Relaxed structures: amorphous Si56Al23Mg21 oxide

A learned potential made each cell by melting and quenching, and DFT then relaxed it at 0 K.

A cell of the glass, with its volume free (Al8Mg8O62Si21), relaxed in r2SCAN+rVV10:
99
Lattice="11.0104 0 0 0 11.0104 0 0 0 11.0104" pbc="T T T"
O 8.156 4.599 0.033
Si 4.409 0.36 0.153
O 6.182 6.464 0.214
Si 6.507 4.918 0.292
O 4.103 1.867 0.513
O 10.109 2.356 0.516
Mg 2.467 6.038 0.489
O 5.943 0.002 0.558
Al 2.592 2.72 0.564
Al 8.382 2.739 0.667
O 3.688 7.655 0.71
O 3.522 10.262 0.927
O 3.05 4.301 1.094
O 9.99 5.905 1.125
Mg 0.27 7.586 1.261
O 10.083 8.966 1.335
O 6.26 4.22 1.742
Si 3.516 8.875 1.735
Si 6.782 0.282 1.901
O 1.799 1.79 1.9
O 7.45 1.787 1.919
O 7.858 10.139 2.083
O 1.488 6.431 2.225
O 8.86 3.738 2.328
Mg 10.859 2.057 2.406
Mg 4.341 4.141 2.512
Si 9.392 9.784 2.46
Si 9.786 5.086 2.597
O 2.105 8.919 2.584
O 4.736 8.679 2.792
O 10.161 0.218 2.852
O 0.239 4.367 3.043
Al 7.299 3.192 3.133
O 5.84 0.303 3.233
Si 2.296 1.438 3.407
Si 1.402 5.554 3.562
O 9.183 6.086 3.632
O 3.565 2.43 3.721
O 2.905 11.001 3.809
O 5.761 3.486 4.016
O 2.956 5.092 3.96
O 9.53 9.161 4.017
Si 2.233 9.534 4.117
O 0.936 1.717 4.214
Si 4.745 8.235 4.357
O 8.119 2.418 4.503
Al 10.52 10.617 4.509
O 5.1 6.699 4.63
Si 6.013 10.906 4.793
Si 4.736 2.584 4.855
O 0.728 6.223 4.872
Mg 9.948 7.305 4.9
O 3.246 8.563 4.924
O 0.906 9.723 4.948
O 5.71 9.339 5.076
Al 3.981 5.558 5.348
O 7.505 11.007 5.377
O 5.189 1.17 5.505
O 9.972 0.825 5.623
Si 8.411 1.321 5.619
Mg 0.186 2.443 5.822
O 4.165 3.683 5.97
O 1.551 3.706 6.369
O 9.97 3.739 6.681
Mg 0.239 5.351 6.652
O 9.826 6.738 6.821
O 3.767 6.167 6.938
O 8.208 1.778 7.137
Si 2.893 3.213 7.075
O 3.105 1.65 7.271
O 4.89 10.285 7.463
Si 9.061 3.007 7.784
O 8.183 8.517 7.918
Mg 6.454 9.116 7.869
Al 4.547 0.933 7.97
O 1.498 6.293 8.184
Si 9.424 7.573 8.159
O 5.686 2.145 8.333
Si 3.064 5.717 8.304
O 7.842 3.862 8.432
O 3.103 4.094 8.401
O 10.81 8.358 8.578
O 10.126 2.3 8.84
O 2.403 8.753 8.771
Al 3.923 9.508 8.756
Si 1.196 7.73 9.071
Si 6.676 2.994 9.25
O 5.235 8.491 9.316
O 9.163 6.602 9.522
O 4.038 0.117 9.583
O 3.673 6.185 9.705
O 5.816 4.128 10.07
O 10.622 4.479 10.054
Si 10.892 2.856 10.154
O 7.505 2.119 10.319
O 1.433 2.565 10.287
Al 4.861 7.244 10.446
Si 9.5 5.497 10.607
O 1.12 7.202 10.592

A cell of the glass, with its volume free (Al8Mg8O62Si21), relaxed in r2SCAN+rVV10:
99
Lattice="10.7072 0 0 0 10.7072 0 0 0 10.7072" pbc="T T T"
O 6.587 6.266 0.073
Si 3.358 5.832 0.238
O 8.435 7.897 0.274
Si 5.954 4.788 0.417
Si 10.706 10.046 0.424
O 1.227 0.47 0.612
Si 4.251 8.49 0.838
O 0.635 8.631 0.908
Si 7.022 7.556 1.017
O 5.889 8.655 0.962
O 10.407 2.702 1.104
O 2.031 6.168 1.119
O 6.397 0.952 1.197
O 7.095 3.984 1.22
O 4.53 5.075 1.194
O 9.57 0.078 1.339
O 10.266 6.346 1.285
O 3.59 0.839 1.685
Si 0.94 7.21 1.656
Mg 9.563 4.399 1.87
Al 6.881 2.403 1.968
Si 9.799 1.524 2.134
O 3.646 8.064 2.237
Al 1.888 0.787 2.471
O 7.342 7.177 2.561
O 8.464 2.232 2.686
O 5.301 2.914 2.791
Si 4.192 1.674 2.938
O 0.295 1.253 3.176
O 0.964 7.462 3.221
O 2.709 2.252 3.35
O 1.983 10.024 3.359
O 0.097 4.086 3.492
O 8.695 5.279 3.659
Mg 3.841 7.151 3.925
Al 4.97 4.286 4.026
Si 7.48 6.374 3.966
O 4.848 0.809 4.133
Mg 1.953 3.928 4.056
O 3.485 5.167 4.064
Si 1.407 8.753 4.138
O 6.277 5.365 4.204
Si 9.729 4.434 4.637
O 9.133 0.483 5.016
O 0.157 9.273 4.97
Mg 0.495 0.551 5.096
O 2.477 8.091 5.145
O 8.023 7.401 5.169
O 5.212 7.672 5.158
O 4.71 3.165 5.397
O 9.069 3.153 5.418
Mg 9.051 9.273 5.355
Si 5.232 1.608 5.519
O 6.834 1.696 5.587
O 10.243 5.523 5.736
Si 8.427 1.68 5.811
O 1.643 4.018 5.993
O 1.854 1.111 6.332
Mg 3.516 4.391 6.594
O 4.512 0.844 6.738
Si 5.023 7.357 6.687
Si 0.777 5.129 6.756
Al 2.219 7.951 6.889
Al 7.965 7.371 6.97
O 4.799 5.777 7.093
O 1.798 6.293 7.126
O 8.704 1.227 7.349
O 9.145 8.63 7.34
Si 3.023 1.319 7.384
O 3.862 8.266 7.453
O 6.371 7.674 7.597
O 1.057 8.922 7.704
O 3.388 2.873 7.874
O 8.151 5.889 7.851
O 10.668 4.691 8.105
O 8.323 3.477 8.419
Si 10.383 8.738 8.443
Mg 6.142 5.783 8.539
Si 9.141 4.822 8.571
O 2.969 0.4 8.733
Mg 4.407 9.674 8.708
Si 8.813 1.964 8.777
O 10.346 1.96 9.25
O 10.352 7.328 9.311
O 6.072 10.285 9.389
Al 3.86 3.285 9.543
O 5.562 4.239 9.647
O 10.196 9.878 9.608
O 3.034 4.86 9.742
O 7.731 1.53 9.871
O 4.849 1.779 10.092
O 9.105 5.25 10.17
Si 6.276 0.869 10.268
O 2.478 2.422 10.448
Al 3.323 0.761 10.527
Al 0.774 2.15 10.503
O 4.015 7.235 10.461
Si 9.531 6.774 10.574
O 3.674 9.707 10.66

A cell of the glass, with its volume free (Al10Mg8O65Si21), relaxed in r2SCAN+rVV10:
104
Lattice="11.0409 0 0 0 11.0409 0 0 0 11.0409" pbc="T T T"
O 0.915 2.094 0.189
Mg 1.598 0.161 0.328
O 8.571 10.883 0.303
Si 1.732 7.736 0.355
O 7.871 8.329 0.569
O 6.023 0.259 0.69
O 7.702 2.312 0.658
O 6.539 5.849 0.693
Mg 6.032 9.239 0.774
Al 8.774 3.6 0.911
Al 4.591 1.309 1.075
O 3.783 4.55 1.087
O 0.479 7.073 1.108
O 3.341 0.075 1.329
O 2.912 8.297 1.269
Si 0.377 2.054 1.729
O 0.129 0.435 1.824
O 10.052 2.992 2.059
Si 6.875 5.563 2.222
O 8.096 4.461 2.314
Al 8.253 8.11 2.258
Al 3.402 9.63 2.282
Mg 9.558 10.563 2.409
O 4.63 2.435 2.529
Si 4.32 4.07 2.518
Si 10.981 7.107 2.634
O 9.93 8.386 2.608
O 5.132 9.285 2.57
O 1.401 2.65 2.787
O 7.639 9.667 2.853
O 5.622 4.91 2.989
O 7.377 6.859 3.007
O 10.336 5.734 3.113
Al 9.556 4.237 3.375
O 1.214 7.424 3.547
O 3.288 4.481 3.711
Si 6.244 9.709 3.702
O 2.569 9.726 3.772
Al 2.132 3.216 4.216
O 6.066 0.133 4.327
O 9.493 0.14 4.29
Mg 4.953 1.766 4.43
Si 1.714 8.599 4.538
O 6.635 2.611 4.934
O 9.048 3.656 4.919
O 6.329 8.686 4.946
O 3.094 1.966 5
Mg 7.785 0.804 5.076
O 0.364 9.297 5.131
Mg 3.547 5.893 5.177
Si 10.602 10.695 5.392
O 1.223 4.011 5.477
O 2.685 7.76 5.531
O 0.634 0.776 5.76
Si 7.748 3.339 5.817
O 5.226 6.525 6.039
Si 6.294 7.701 6.204
Al 2.188 1.285 6.342
O 3.511 4.482 6.612
O 7.784 7.18 6.615
O 9.545 10.337 6.648
O 7.312 4.588 6.745
O 8.049 1.956 6.818
Si 1.966 4.078 6.922
O 3.397 0.282 7.113
Mg 3.584 8.317 7.098
O 5.557 8.646 7.431
O 1.868 2.562 7.592
Si 7.899 5.873 7.613
Mg 4.831 5.364 7.748
O 1.321 5.223 7.884
O 3.469 6.734 8.138
O 0.625 10.437 8.176
Si 10.038 10.482 8.18
O 9.346 5.562 8.262
O 0.94 7.687 8.303
Si 8.268 1.825 8.459
O 2.794 9.374 8.613
O 9.573 0.893 8.696
O 6.73 6.178 8.684
Si 1.989 6.453 8.675
Si 3.385 10.944 8.667
Si 1.19 9.13 8.946
O 8.386 3.327 8.957
Si 5.775 9.176 8.986
O 10.953 3.387 9.091
O 7.289 9.543 9.207
O 4.871 10.522 9.198
Si 9.677 4.289 9.292
O 9.845 9.285 9.258
O 7.133 1.156 9.403
Al 1.429 2.568 9.509
O 2.431 0.809 9.613
O 2.581 3.814 9.836
O 4.861 4.954 9.76
Al 5.897 6.312 10.221
O 5.398 8.083 10.183
O 2.111 6.621 10.297
Al 8.538 9.369 10.386
Si 3.949 3.904 10.619
O 1.189 9.164 10.606
O 4.605 2.445 10.826
O 9.421 4.714 10.827
Si 7.36 0.921 11.02

A cell of the glass, with its volume free (Al8Mg8O62Si21), relaxed in r2SCAN+rVV10:
99
Lattice="10.8468 0 0 0 10.8468 0 0 0 10.8468" pbc="T T T"
O 2.104 3.338 0.46
Si 2.823 7.177 0.477
O 1.518 10.08 0.609
O 9.591 0.944 0.774
O 8.965 8.602 0.898
O 3.49 8.543 1.103
O 8.189 3.94 1.246
Si 9.291 5.086 1.218
O 6.44 7.775 1.248
O 10.784 4.474 1.349
O 3.582 0.247 1.621
O 6.124 2.029 1.551
O 2.194 6.274 1.646
Si 1.094 3.455 1.71
Si 2.658 9.784 1.783
Si 10.031 1.157 2.285
O 0.565 2.07 2.274
Al 7.497 2.809 2.343
O 9.119 6.254 2.308
Si 9.238 7.861 2.313
Mg 4.556 1.503 2.757
Si 6.453 7.611 2.825
O 10.651 8.395 2.757
O 1.948 4.119 3.043
O 8.806 1.892 3.093
O 2.007 9.319 3.148
Si 1.98 5.933 3.227
O 6.223 6.09 3.194
O 10.404 10.782 3.28
O 7.98 8.187 3.392
O 4.385 3.497 3.459
O 5.388 8.638 3.465
Si 0.485 9.526 3.806
O 6.978 3.468 3.867
Al 5.696 4.634 3.912
O 0.614 6.171 3.917
O 2.757 1.779 4.082
O 3.264 6.218 4.115
Si 2.958 3.386 4.234
O 4.077 10.637 4.469
Si 4.958 9.298 4.872
Mg 8.385 2.583 4.987
O 1.34 10.634 5.046
Si 2.764 0.511 5.149
O 10.672 8.848 5.187
Mg 8.716 8.372 5.392
O 6.338 9.972 5.425
O 5.076 5.161 5.454
Mg 0.469 6.948 5.625
O 2.702 3.812 5.721
O 10.057 1.906 5.751
O 4.172 8.259 5.781
Al 3.635 6.569 5.885
O 9.472 6.61 6.016
Mg 10.443 10.808 6.037
O 8.317 4.014 6.343
O 7.234 1.6 6.441
O 8.627 10.103 6.426
Si 7.175 10.815 6.55
O 2.009 6.225 6.629
O 7.062 6.357 6.585
O 3.073 0.84 6.685
Si 8.507 5.569 6.726
Si 5.772 5.405 6.878
Si 10.488 2.353 7.244
Al 1.989 4.539 7.175
O 0.506 3.686 7.396
O 4.533 6.171 7.571
O 0.439 0.951 7.707
Al 7.514 2.914 7.781
O 6.1 4.109 7.797
O 6.366 10.519 7.907
Al 2.092 0.643 8.089
O 9.221 2.362 8.271
O 8.741 5.433 8.321
O 2.818 4.229 8.766
O 2.193 9.97 9.021
Mg 4.771 5.057 9.252
O 8.382 7.891 9.264
O 2.724 1.603 9.447
O 7.144 2.38 9.514
Si 8.175 6.294 9.541
Si 6.306 10.21 9.463
O 5.551 8.843 9.736
O 10.465 9.425 9.697
O 6.582 6.084 9.836
Si 2.969 3.128 9.946
Mg 8.821 1.451 9.975
O 7.914 10.322 9.969
Si 1.179 9.246 10.082
O 5.38 0.497 10.197
Si 8.962 9.058 10.222
O 1.632 7.693 10.318
Mg 3.508 0.043 10.448
O 4.546 3.302 10.359
Al 5.869 2.158 10.647
O 4.095 6.477 10.597
Al 5.652 7.385 10.639
O 9.214 5.882 10.679

A cell of the glass, with its volume free (Al8Mg8O62Si21), relaxed in r2SCAN+rVV10:
99
Lattice="10.8279 0 0 0 10.8279 0 0 0 10.8279" pbc="T T T"
Mg 7.552 5.363 0.072
Si 6.132 2.688 0.154
O 9.402 4.613 0.252
O 1.102 9.828 0.432
O 3.158 5.239 0.6
Si 10.775 5.421 0.594
O 6.752 7.133 0.56
O 10.522 7.009 0.726
O 6.184 9.557 0.749
Si 2.538 10.38 1.131
O 6.356 3.936 1.196
O 5.923 1.446 1.521
Si 6.476 10.755 1.781
O 0.835 4.967 1.893
Si 2.46 4.757 2.007
O 3.203 9.183 1.96
O 2.65 3.143 2.17
Si 6.8 7.136 2.223
O 2.151 0.645 2.256
O 8.018 10.684 2.329
O 8.067 8.065 2.56
O 7.237 5.63 2.673
Si 6.743 4.065 2.769
O 5.401 7.565 2.793
O 10.332 9.414 3.024
O 7.801 2.957 3.127
Al 4.461 8.947 3.125
Si 8.768 9.428 3.093
O 5.54 10.436 3.127
Si 2.258 1.956 3.177
O 3.115 5.441 3.31
Mg 5.261 1.676 3.624
O 5.365 3.704 3.638
O 0.782 2.144 3.864
O 3.399 1.837 4.355
Al 4.326 4.957 4.446
Mg 0.535 9.188 4.61
O 8.208 9.452 4.691
Mg 7.793 2.442 4.895
O 4.577 8.996 4.906
O 5.662 5.863 4.999
Mg 6.299 9.994 5.016
Si 0.178 1.637 5.259
O 6.421 1.142 5.382
O 10.703 0.076 5.46
O 2.109 8.792 5.482
O 7.768 4.3 5.647
O 10.402 7.643 5.557
O 9.605 2.351 5.759
Al 8.756 8.241 5.85
Si 6.84 5.637 6.02
O 3.487 4.509 6.067
O 10.465 5.007 6.07
O 7.737 6.941 6.102
Si 3.527 8.54 6.082
Mg 3.298 2.542 6.246
O 1.331 2.052 6.375
Al 9.266 3.939 6.535
Si 0.048 6.449 6.592
O 3.957 7.038 6.594
O 1.603 6.335 6.897
O 6.396 9.896 6.962
Si 3.092 5.775 7.097
Mg 9.763 0.01 7.161
Al 6.509 0.932 7.23
O 9.074 9.046 7.41
O 3.84 9.407 7.448
O 6.106 2.626 7.531
O 6.353 5.258 7.54
O 8.167 0.833 8.044
Si 1.323 1.771 8.022
O 10.117 6.752 8.028
O 8.543 3.732 8.128
Si 5.289 9.604 8.124
O 2.952 1.796 8.187
Si 6.862 3.872 8.209
O 0.695 0.265 8.307
O 5.304 0.355 8.654
O 0.429 2.848 8.707
O 3.217 5.362 8.675
Si 9.362 8.032 8.664
O 5.702 8.544 9.249
Al 4 1.222 9.522
O 8.104 7.537 9.531
O 10.494 8.867 9.555
Si 8.219 0.599 9.685
Mg 9.708 3.204 9.718
O 6.662 4.011 9.792
Al 0.171 10.552 9.907
O 7.923 9.887 9.979
O 0.928 5.127 10.122
Si 2.436 5.786 10.057
O 9.751 0.914 10.174
O 2.202 7.388 10.156
O 4.687 2.527 10.345
O 7.4 1.761 10.409
Si 6.919 8.548 10.367
O 3.223 0.169 10.65
Al 0.772 8.098 10.795

A cell of the glass, with its volume free (Al10Mg7O64Si21), relaxed in r2SCAN+rVV10:
102
Lattice="10.9888 0 0 0 10.9888 0 0 0 10.9888" pbc="T T T"
O 2.378 3.751 0.183
Si 5.118 1.038 0.322
Al 1.982 1.96 0.373
O 2.085 7.892 0.411
Si 3.873 4.312 0.558
O 3.594 1.381 0.71
O 9.085 4.778 0.736
O 3.94 5.963 0.721
Si 0.575 7.441 0.931
O 10.53 8.722 0.947
O 6.145 2.141 0.971
O 5.404 10.591 1.145
Al 5.412 6.929 1.223
Mg 3.578 9.517 1.344
O 6.955 6.242 1.45
O 0.931 1.572 1.61
O 8.178 9.954 1.702
O 4.408 3.84 2.028
Si 8.093 5.176 1.984
Si 9.593 9.372 2.164
Al 6.699 10.49 2.405
O 0.491 6.831 2.453
O 4.743 7.959 2.451
Al 6.05 2.829 2.559
O 7.325 3.938 2.619
Al 0.935 0.41 2.793
O 2.25 10.096 2.941
O 10.425 10.523 2.938
O 9.107 5.711 3.135
O 6.387 1.07 3.259
O 9.427 8.229 3.31
Si 10.201 6.822 3.509
O 1.978 3.477 3.674
Al 3.637 3.87 3.673
O 6.275 9.516 3.792
Si 5.262 8.298 3.98
O 4.974 2.754 4.125
O 3.947 0.368 4.238
O 0.746 1.202 4.359
Si 2.988 10.078 4.43
Si 5.279 1.19 4.46
O 4.085 5.272 4.529
O 3.867 8.752 4.702
Mg 10.103 0.147 4.844
Si 1.279 2.657 4.878
O 5.847 7.093 4.876
O 10.721 6.628 5.03
O 8.425 0.905 5.135
Si 5.24 5.722 5.533
O 2.599 2.326 5.834
O 0.16 3.347 5.765
O 6.475 4.669 5.786
O 2.117 10.22 5.76
O 5.832 0.875 5.952
O 10.539 9.839 6.15
Si 7.468 0.611 6.313
Si 0.157 6.766 6.578
O 1.391 7.905 6.705
Si 0.978 9.561 6.72
O 4.553 5.913 7.023
O 7.5 10.159 7.032
Si 7.342 4.844 7.157
O 7.715 6.414 7.172
O 8.718 3.955 7.298
O 0.78 5.456 7.27
Si 2.87 2.424 7.407
Al 0.035 3.675 7.494
Mg 2.936 6.885 7.466
O 7.412 1.722 7.551
O 10.046 7.41 7.56
O 4.266 3.204 7.684
Mg 5.316 1.456 7.922
O 10.159 2.029 7.945
O 3.313 0.932 7.952
O 1.676 3.169 8.167
Si 8.661 2.56 8.271
Si 8.659 7.08 8.295
O 1.149 10.112 8.251
O 6.425 4.479 8.444
Al 4.657 4.73 8.511
Si 7.652 9.892 8.644
O 3.717 8.14 8.763
O 7.997 8.358 8.942
O 6.006 9.841 9.046
Al 2.405 0.001 9.134
Mg 10.571 0.469 9.117
O 3.116 5.727 9.169
O 8.733 10.846 9.287
O 10.676 4.246 9.401
Mg 1.567 4.591 9.55
O 8.807 6.072 9.533
Si 4.703 9.128 9.603
O 5.525 1.324 9.784
O 8.343 2.844 9.772
O 1.327 1.038 10.003
Mg 6.555 3.071 10.227
O 3.58 10.165 10.203
O 4.859 4.089 10.292
Al 3.322 7.073 10.349
Si 9.869 5.235 10.393
O 4.918 8.034 10.848
O 0.154 6.254 10.853
